Relaxed crystal structures

Ni(BF4)F2 (R-3m), relaxed in r2SCAN+U:
{"group": "R-3m", "cell": {"a": 5.678, "c": 17.77}, "sites": [["Ni", "6c", 0, 0, 0.1095], ["B", "6c", 0, 0, 0.3787], ["F", "3a", 0, 0, 0], ["F", "6c", 0, 0, 0.3028], ["F", "9d", 0.5, 0, 0.5], ["F", "18h", 0.1326, 0.8674, 0.5913]]}

Ni(BF4)F2 (P-1), relaxed in r2SCAN+U:
{"group": "P-1", "cell": {"a": 4.79, "b": 5.099, "c": 7.739, "alpha": 86.58, "beta": 85.39, "gamma": 92.81}, "sites": [["Ni", "1a", 0, 0, 0], ["Ni", "1e", 0.5, 0.5, 0], ["B", "2i", 0.1365, 0.2697, 0.3379], ["F", "2i", 0.2013, 0.2935, 0.9141], ["F", "2i", 0.6733, 0.2073, 0.0559], ["F", "2i", 0.1252, 0.0397, 0.2184], ["F", "2i", 0.3041, 0.4757, 0.2302], ["F", "2i", 0.8772, 0.3481, 0.3705], ["F", "2i", 0.2764, 0.1799, 0.4689]]}

Ni(BF4)F2 (P-1), relaxed in r2SCAN+U:
{"group": "P-1", "cell": {"a": 6.112, "b": 6.1, "c": 5.887, "alpha": 94.48, "beta": 106.51, "gamma": 89.94}, "sites": [["Ni", "2i", 0.2874, 0.2603, 0.1444], ["B", "2i", 0.7496, 0.251, 0.0004], ["F", "2i", 0.6095, 0.3104, 0.146], ["F", "2i", 0.2397, 0.5818, 0.1469], ["F", "2i", 0.9677, 0.2143, 0.1516], ["F", "2i", 0.3369, 0.9392, 0.1476], ["F", "2i", 0.3736, 0.2812, 0.4523], ["F", "2i", 0.1984, 0.2365, 0.8344]]}

Ni(BF4)F2 (P-1), relaxed in r2SCAN+U:
{"group": "P-1", "cell": {"a": 4.753, "b": 5.158, "c": 40.089, "alpha": 87.21, "beta": 86.29, "gamma": 90.27}, "sites": [["Ni", "1a", 0, 0, 0], ["Ni", "1e", 0.5, 0.5, 0], ["Ni", "2i", 0.9512, 0.0347, 0.0874], ["Ni", "2i", 0.4522, 0.535, 0.0872], ["Ni", "2i", 0.9014, 0.0724, 0.1746], ["Ni", "2i", 0.4004, 0.5689, 0.1742], ["B", "2i", 0.0548, 0.352, 0.2411], ["B", "2i", 1.1454, 0.7822, 0.3246], ["B", "2i", 0.7301, 0.2788, 0.358], ["B", "2i", 0.5031, 0.8071, 0.4298], ["B", "2i", 0.1111, 0.2931, 0.4648], ["F", "2i", 0.17, 0.3028, 0.9877], ["F", "2i", 0.6874, 0.1712, 0.0126], ["F", "2i", 0.1198, 0.0202, 0.0412], ["F", "2i", 0.6222, 0.8375, 0.0749], ["F", "2i", 0.7644, 0.3633, 0.0747], ["F", "2i", 0.2822, 0.232, 0.0995], ["F", "2i", 0.1401, 0.7064, 0.0999], ["F", "2i", 0.5746, 0.5564, 0.1283], ["F", "2i", 0.3312, 0.5145, 0.0461], ["F", "2i", 0.778, 0.0439, 0.1337], ["F", "2i", 0.0725, 0.3712, 0.1608], ["F", "2i", 0.7237, 0.775, 0.1884], ["F", "2i", 0.5923, 0.2464, 0.1871], ["F", "2i", 0.211, 0.8962, 0.1622], ["F", "2i", 0.0326, 0.1005, 0.2154], ["F", "2i", 0.2153, 0.5376, 0.2209], ["F", "2i", 0.7901, 0.4219, 0.2473], ["F", "2i", 0.1983, 0.2327, 0.2645], ["F", "2i", 0.3859, 0.9034, 0.3269], ["F", "2i", 1.0598, 0.7255, 0.2955], ["F", "2i", 0.9904, 0.7086, 0.3521], ["F", "2i", 0.4843, 0.392, 0.3562], ["F", "2i", 0.873, 0.2144, 0.3303], ["F", "2i", 0.8314, 0.2229, 0.3871], ["F", "2i", 0.7509, 0.6977, 0.4308], ["F", "2i", 0.3936, 0.8618, 0.4011], ["F", "2i", 0.3651, 0.8714, 0.4579], ["F", "2i", 0.8628, 0.1834, 0.4638], ["F", "2i", 0.2498, 0.3792, 0.4368], ["F", "2i", 0.2201, 0.3268, 0.4935]]}

Ni(BF4)F2 (P-1), relaxed in r2SCAN+U:
{"group": "P-1", "cell": {"a": 6.889, "b": 4.977, "c": 10.684, "alpha": 90.65, "beta": 81.9, "gamma": 89.62}, "sites": [["Ni", "2i", 0.738, 0.2562, 0.1218], ["Ni", "2i", 0.2388, 0.25, 0.1146], ["B", "2i", 0.9502, 0.9665, 0.3335], ["B", "2i", 0.4276, 0.5531, 0.3269], ["F", "2i", 0.8246, 0.0844, 0.9765], ["F", "2i", 0.6675, 0.5414, 0.0378], ["F", "2i", 0.9735, 0.4042, 0.1224], ["F", "2i", 0.5047, 0.1022, 0.1201], ["F", "2i", 0.8141, 0.9768, 0.2089], ["F", "2i", 0.1324, 0.0529, 0.2717], ["F", "2i", 0.8622, 0.1378, 0.4182], ["F", "2i", 0.945, 0.7048, 0.3533], ["F", "2i", 0.326, 0.5514, 0.2198], ["F", "2i", 0.647, 0.4319, 0.2661], ["F", "2i", 0.3618, 0.3745, 0.4129], ["F", "2i", 0.4723, 0.7996, 0.3603]]}

Ni(BF4)F2 (P1), relaxed in r2SCAN+U:
{"group": "P1", "cell": {"a": 5.029, "b": 5.028, "c": 9.913, "alpha": 83.75, "beta": 87.63, "gamma": 120.07}, "sites": [["Ni", "1a", 0, 0, 0], ["Ni", "1a", 0.3324, 0.6652, -0.0001], ["B", "1a", 0.2588, 0.981, 0.37], ["B", "1a", 0.8568, 0.2394, 0.6306], ["F", "1a", 0.262, 0.9541, 0.1027], ["F", "1a", -0.0158, 0.2647, 0.1012], ["F", "1a", 0.6737, 0.6778, 0.1014], ["F", "1a", 0.0382, 0.7469, 0.8986], ["F", "1a", 0.7272, 1.024, 0.8972], ["F", "1a", 0.315, 0.3338, 0.8987], ["F", "1a", 0.5204, -0.0187, 0.3669], ["F", "1a", 0.2618, 0.2453, 0.3561], ["F", "1a", -0.0052, 0.7158, 0.3849], ["F", "1a", 0.5857, 1.2191, 0.6321], ["F", "1a", 0.8803, 0.9955, 0.6153], ["F", "1a", 1.1035, 0.5021, 0.6464]]}

Ni(BF4)F2 (P-1), relaxed in r2SCAN+U:
{"group": "P-1", "cell": {"a": 4.955, "b": 5.052, "c": 24.209, "alpha": 94.58, "beta": 92.61, "gamma": 90.99}, "sites": [["Ni", "2i", 0.0365, 0.276, 0.1544], ["Ni", "2i", 0.2571, 0.5119, 0.0305], ["Ni", "2i", 0.4618, 0.2212, 0.8449], ["B", "2i", 0.139, 0.9782, 0.7373], ["B", "2i", 0.201, 0.1205, 0.5757], ["B", "2i", 0.2953, 0.4088, 0.3984], ["F", "2i", 0.012, 0.9567, 0.59], ["F", "2i", 0.0905, 0.2944, 0.9764], ["F", "2i", 0.0964, 0.7591, 0.7742], ["F", "2i", 0.0962, 0.9163, 0.2766], ["F", "2i", 0.1463, 0.2927, 0.082], ["F", "2i", 0.1813, 0.5634, 0.4369], ["F", "2i", 0.1495, 0.02, 0.8699], ["F", "2i", 0.2165, 0.4164, 0.3463], ["F", "2i", 0.2245, 0.5722, 0.1789], ["F", "2i", 0.2584, 0.1329, 0.5238], ["F", "2i", 0.2849, 0.5212, 0.8631], ["F", "2i", 0.2969, 0.1926, 0.7735], ["F", "2i", 0.2997, 0.8825, 0.6983], ["F", "2i", 0.3587, 0.0777, 0.1729], ["F", "2i", 0.3323, 0.275, 0.615], ["F", "2i", 0.3913, 0.7687, 0.0831], ["F", "2i", 0.4006, 0.6923, 0.9776], ["F", "2i", 0.488, 0.2498, 0.4137]]}
